Relaxed crystal structures

Mg4ZnSe5 (P21), relaxed in r2SCAN+rVV10:
{"group": "P2_1", "cell": {"a": 7.21, "b": 6.746, "c": 11.017, "beta": 109.14}, "sites": [["Zn", "2a", 0.2683, 0, 0.2], ["Mg", "2a", 0.6688, -0.0022, -0.0002], ["Mg", "2a", 0.064, -0.0025, 0.8043], ["Mg", "2a", 0.4658, -0.0022, 0.5983], ["Mg", "2a", 0.8667, -0.0012, 0.3973], ["Se", "2a", 0.2705, 0.364, 0.2012], ["Se", "2a", 0.6657, 0.3791, -0.0077], ["Se", "2a", 0.0539, 0.3787, 0.8012], ["Se", "2a", 0.4739, 0.3791, 0.6071], ["Se", "2a", 0.8689, 0.379, 0.3981]]}
